Relaxed point defects in NaSiSe2 (P-1)

Each is one defect in a periodic cell, named by the atoms that it adds and removes. Nearby atoms may have rearranged, and its site needn't be the most stable one. Unless it was free, the lattice is the bulk crystal's, which may come from another functional.

Se in place of one Si atom (Na12Se25Si11, charge -4), loosely relaxed in r2SCAN+rVV10:
48
Lattice="-2.0305 7.756 7.1172 7.7714 8.1812 -0.0211 -3.8074 8.4848 -7.2649" pbc="T T T"
Se 2.614 16.648 -6.113
Se -2.532 10.919 -5.49
Se 1.335 12.543 -5.537
Na 2.82 14.489 -4.054
Se 0.28 16.384 -3.881
Na 2.778 18.539 -3.814
Na 2.097 10.532 -3.603
Se 3.474 16.364 -1.98
Se -0.322 6.417 -1.928
Se 3.002 8.263 -1.879
Se -3.726 12.221 -1.796
Se 0.263 13.937 -1.806
Si 1.181 16.352 -1.801
Se 3.518 12.254 -1.666
Se -0.258 10.206 -1.587
Se 6.822 10.28 -1.583
Se 0.219 18.648 -1.649
Se -3.776 16.327 -1.507
Si 0.89 8.248 -1.191
Si 0.975 4.975 -0.523
Si 1.765 12.941 -0.483
Si 2.486 21.19 -0.394
Na 4.912 14.422 -0.255
Na -2.208 14.194 -0.163
Na -2.951 10.057 -0.05
Na 4.41 6.292 0.007
Na -2.279 18.333 -0.023
Na 4.357 10.034 0.138
Si 0.968 19.583 0.272
Si -0.269 3.267 0.432
Si 0.474 11.258 0.453
Si 1.017 16.215 0.572
Si 0.588 8.031 1.063
Se 2.335 14.386 1.294
Se 2.267 17.993 1.45
Se 1.713 6.081 1.465
Se 5.714 12.216 1.536
Se -4.486 13.79 1.535
Se -1.278 11.965 1.599
Se -0.979 16.188 1.593
Se -1.518 8.035 1.775
Se 1.798 9.859 1.803
Na 0.049 13.987 3.259
Na -0.622 5.77 3.539
Na -0.576 10.008 3.825
Se 0.733 12.086 5.435
Se 4.845 14.022 5.391
Si 5.633 15.993 6.387

Se in place of one Si atom (Na12Se25Si11, charge +1, atomic moments summing to 0.6 μB), relaxed in r2SCAN+rVV10:
48
Lattice="-2.0305 7.756 7.1172 7.7714 8.1812 -0.0211 -3.8074 8.4848 -7.2649" pbc="T T T"
Si 3.791 16.633 -6.109
Se -2.793 10.36 -5.484
Se 1.192 12.637 -5.497
Se 1.69 16.569 -5.416
Na 2.757 14.293 -3.718
Na 2.563 18.707 -3.594
Na 1.935 10.544 -3.449
Se 0.021 17.895 -2.362
Se 2.915 8.265 -1.896
Se 0.297 14.279 -1.909
Se 3.534 16.414 -1.946
Se -0.329 6.284 -1.82
Se 3.443 12.323 -1.665
Se -0.382 10.164 -1.576
Se 6.736 10.209 -1.58
Se -3.841 12.208 -1.592
Si 1.36 16.324 -1.467
Si 0.821 8.209 -1.16
Si 1.696 13.037 -0.502
Si 2.333 21.354 -0.493
Si 1.03 4.925 -0.448
Na -2.185 14.333 -0.197
Na 4.921 14.418 -0.185
Na -2.287 18.176 -0.165
Na 4.191 6.329 -0.118
Na -2.902 9.986 0.078
Na 4.158 10.086 0.077
Se 0.825 19.537 0.289
Si -0.364 3.22 0.401
Si 0.324 11.332 0.383
Si 1.053 16.257 0.857
Si 0.496 8.048 1.103
Se 2.294 14.363 1.386
Se 1.682 6.081 1.535
Se -1.405 12.1 1.537
Se 5.682 12.146 1.548
Se -4.798 14.24 1.485
Se -1.007 16.284 1.658
Se 2.283 18.132 1.652
Se -1.602 8.014 1.825
Se 1.668 9.963 1.755
Na 0.01 13.923 3.338
Na -0.669 5.7 3.429
Na -0.689 10.166 3.673
Se 0.205 7.804 5.309
Se 4.704 14.065 5.406
Se 0.75 11.97 5.504
Si -1.884 7.847 6.028

Se in place of one Si atom (Na12Se25Si11, charge -3, atomic moments summing to 0.6 μB), loosely relaxed in r2SCAN+rVV10:
48
Lattice="-2.0305 7.756 7.1172 7.7714 8.1812 -0.0211 -3.8074 8.4848 -7.2649" pbc="T T T"
Se 2.962 16.452 -6.038
Se -2.491 10.94 -5.46
Se 1.328 12.522 -5.541
Se 0.471 16.43 -4.011
Na 2.782 14.282 -3.829
Na 2.85 18.529 -3.78
Na 2.106 10.49 -3.595
Se 3.529 16.342 -1.973
Se -0.334 6.422 -1.903
Se 0.27 13.999 -1.861
Se 2.996 8.26 -1.826
Se -3.715 12.239 -1.757
Si 1.236 16.376 -1.839
Se -3.693 16.355 -1.655
Se 0.222 18.631 -1.689
Se -0.285 10.214 -1.591
Se 3.488 12.215 -1.621
Se 6.756 10.199 -1.466
Si 0.873 8.261 -1.165
Si 0.968 4.989 -0.508
Si 1.723 12.964 -0.487
Si 2.389 21.195 -0.51
Na -2.197 14.255 -0.215
Na 4.91 14.382 -0.209
Na -2.949 10.013 -0.063
Na -2.278 18.33 -0.037
Na 4.422 6.285 0.055
Na 4.295 9.999 0.251
Si 0.942 19.561 0.254
Si 0.393 11.296 0.442
Si -0.246 3.27 0.48
Si 1.039 16.226 0.544
Si 0.548 8.051 1.085
Se 2.32 14.387 1.29
Se -4.661 14.039 1.401
Se 2.276 18.02 1.436
Se 1.701 6.107 1.478
Se -1.368 12.012 1.586
Se 5.715 12.151 1.587
Se -0.959 16.199 1.564
Se -1.561 8.027 1.784
Se 1.713 9.917 1.82
Na 0.046 13.996 3.268
Na -0.597 5.74 3.492
Na -0.692 10.065 3.801
Se 4.829 14.062 5.317
Se 0.71 12.079 5.443
Si -2.001 7.788 6.34

One interstitial Na atom (Na25Se48Si24, charge +1), relaxed in r2SCAN+rVV10:
97
Lattice="-9.1574 7.7154 7.082 -1.7769 0.7288 -14.3821 -10.4464 -8.5659 7.1946" pbc="T T T"
Si -1.951 0.659 -13.256
Se -4.043 0.637 -12.537
Se -5.451 -1.502 -8.973
Se -2.186 0.445 -9.032
Se -8.845 4.509 -8.861
Se -9.487 -3.643 -8.81
Se -5.481 2.369 -8.763
Si -4.279 0.421 -8.322
Si -10.563 5.234 -7.673
Si -11.218 -2.903 -7.647
Na -7.969 -1.587 -7.308
Na -8.069 2.243 -7.149
Si -11.754 0.232 -6.128
Si -4.64 0.291 -6.063
Se -10.551 -1.717 -5.689
Se -9.9 6.427 -5.73
Se -7.189 -3.857 -5.592
Se -3.433 -1.69 -5.642
Se -6.548 4.296 -5.642
Se -10.584 2.156 -5.476
Se -11.227 -5.982 -5.428
Se -13.847 0.206 -5.42
Se -6.739 0.263 -5.371
Se -3.457 2.197 -5.415
Na -12.889 -2.108 -3.784
Na -5.897 -2.002 -3.759
Na -12.253 6.048 -3.836
Na -13.584 -5.813 -3.476
Na -12.945 2.322 -3.54
Na -5.832 2.379 -3.5
Se -11.987 0.018 -1.918
Se -4.867 0.055 -1.883
Se -15.247 -1.935 -1.829
Se -8.132 -1.891 -1.796
Se -11.511 4.121 -1.694
Se -12.157 -4.032 -1.63
Se -15.289 1.937 -1.637
Se -8.165 1.993 -1.587
Si -14.078 -0.009 -1.195
Si -6.957 0.04 -1.159
Si -13.88 -3.294 -0.459
Si -13.25 4.845 -0.542
Si -6.142 4.899 -0.462
Si -6.748 -3.235 -0.446
Na -17.764 -2.002 -0.17
Na -9.998 6.191 -0.198
Na -10.653 -1.962 -0.142
Na -3.534 -1.891 -0.046
Na -17.876 1.809 -0.011
Na -10.73 1.83 -0.018
Na -11.37 -6.297 0.099
Na -3.608 1.887 0.064
Si -14.627 3.13 0.307
Si -15.263 -5.011 0.392
Si -8.108 -4.982 0.397
Si -7.506 3.155 0.379
Si -14.416 -0.181 1.062
Si -7.296 -0.117 1.095
Se -13.212 -2.115 1.512
Se -6.093 -2.074 1.522
Se -9.827 -4.216 1.559
Se -9.247 3.904 1.568
Se -13.229 1.783 1.667
Se -6.124 1.814 1.734
Se -16.505 -0.181 1.774
Se -9.389 -0.13 1.809
Na -15.56 -2.503 3.412
Na -8.436 -2.454 3.433
Na -7.777 5.705 3.384
Na -11.724 3.865 3.518
Na -15.641 1.928 3.628
Na -9.134 -6.144 3.718
Na -8.378 1.935 3.687
Se -17.936 -2.319 5.343
Se -14.659 -0.365 5.26
Se -7.523 -0.336 5.3
Se -10.801 -2.273 5.35
Se -14.167 3.736 5.438
Se -10.186 5.854 5.352
Se -17.952 1.558 5.53
Se -11.486 -6.529 5.615
Se -14.872 -4.432 5.566
Se -10.826 1.616 5.571
Si -16.755 -0.394 5.978
Si -9.621 -0.363 5.995
Na -13.321 -2.363 7.036
Na -13.417 1.452 7.201
Si -10.819 -5.351 7.587
Si -10.165 2.791 7.552
Si -17.096 -0.542 8.234
Se -15.902 -2.496 8.684
Se -11.905 3.521 8.7
Se -12.544 -4.621 8.76
Se -15.918 1.386 8.868
Se -19.192 -0.571 8.951
Se -17.352 -0.749 12.431
Si -19.439 -0.747 13.146

One Na vacancy (Na23Se48Si24, charge -1), relaxed in r2SCAN+rVV10:
95
Lattice="-9.1574 7.7154 7.082 -1.7769 0.7288 -14.3821 -10.4464 -8.5659 7.1946" pbc="T T T"
Si -1.99 0.69 -13.212
Se -4.076 0.619 -12.527
Se -2.142 0.429 -9.06
Se -5.439 -1.479 -8.978
Se -8.855 4.494 -8.851
Se -9.489 -3.639 -8.806
Se -5.44 2.397 -8.784
Si -4.226 0.462 -8.371
Si -10.576 5.252 -7.675
Si -11.224 -2.916 -7.631
Na -7.966 -1.578 -7.31
Na -8.009 2.23 -7.158
Si -11.747 0.223 -6.109
Si -4.603 0.277 -6.116
Se -10.552 -1.726 -5.67
Se -9.913 6.439 -5.729
Se -7.188 -3.847 -5.588
Se -6.531 4.297 -5.645
Se -10.569 2.152 -5.482
Se -11.251 -5.965 -5.401
Se -13.841 0.192 -5.401
Se -6.7 0.235 -5.385
Se -3.45 2.196 -5.43
Na -12.921 -2.229 -3.775
Na -12.251 6.062 -3.834
Na -5.745 -2.057 -3.748
Na -12.943 2.315 -3.533
Na -5.817 2.361 -3.524
Se -11.993 0.008 -1.919
Se -4.857 0.066 -1.867
Se -15.246 -1.94 -1.829
Se -8.122 -1.896 -1.801
Se -11.525 4.1 -1.694
Se -12.154 -4.042 -1.624
Se -15.291 1.938 -1.633
Se -8.161 1.981 -1.605
Se -8.799 -6.15 -1.545
Si -14.086 -0.016 -1.196
Si -6.953 0.034 -1.162
Si -13.857 -3.305 -0.463
Si -13.251 4.865 -0.534
Si -6.126 4.89 -0.493
Si -6.76 -3.249 -0.424
Na -17.768 -2.009 -0.166
Na -10.019 6.183 -0.203
Na -10.668 -1.989 -0.148
Na -3.491 -1.921 -0.08
Na -17.903 1.8 0.018
Na -10.745 1.835 0.024
Na -11.413 -6.291 0.054
Na -3.585 1.887 0.108
Si -14.619 3.134 0.313
Si -15.253 -5.018 0.368
Si -8.133 -4.977 0.421
Si -7.499 3.165 0.357
Si -14.414 -0.157 1.064
Si -7.3 -0.116 1.093
Se -12.578 6.029 1.431
Se -13.217 -2.094 1.522
Se -6.098 -2.067 1.538
Se -9.226 3.904 1.528
Se -9.856 -4.243 1.598
Se -13.252 1.785 1.692
Se -6.137 1.814 1.738
Se -16.513 -0.172 1.775
Se -9.398 -0.148 1.8
Na -15.557 -2.491 3.391
Na -8.444 -2.449 3.442
Na -7.808 5.694 3.394
Na -15.617 1.948 3.629
Na -9.131 -6.176 3.744
Na -8.489 1.982 3.678
Se -17.934 -2.314 5.332
Se -14.663 -0.367 5.267
Se -7.535 -0.316 5.299
Se -10.16 5.864 5.324
Se -10.797 -2.271 5.365
Se -14.855 -4.424 5.526
Se -14.187 3.732 5.487
Se -11.474 -6.53 5.625
Se -10.831 1.604 5.575
Si -16.761 -0.389 5.977
Si -9.632 -0.35 6.016
Na -13.31 -2.369 7.032
Na -13.406 1.455 7.203
Si -10.163 2.784 7.54
Si -10.834 -5.353 7.615
Si -17.101 -0.548 8.231
Se -12.572 -4.601 8.718
Se -15.903 -2.501 8.668
Se -11.897 3.503 8.713
Se -19.197 -0.566 8.939
Se -15.922 1.379 8.871
Se -17.352 -0.757 12.459
Si -19.451 -0.764 13.186
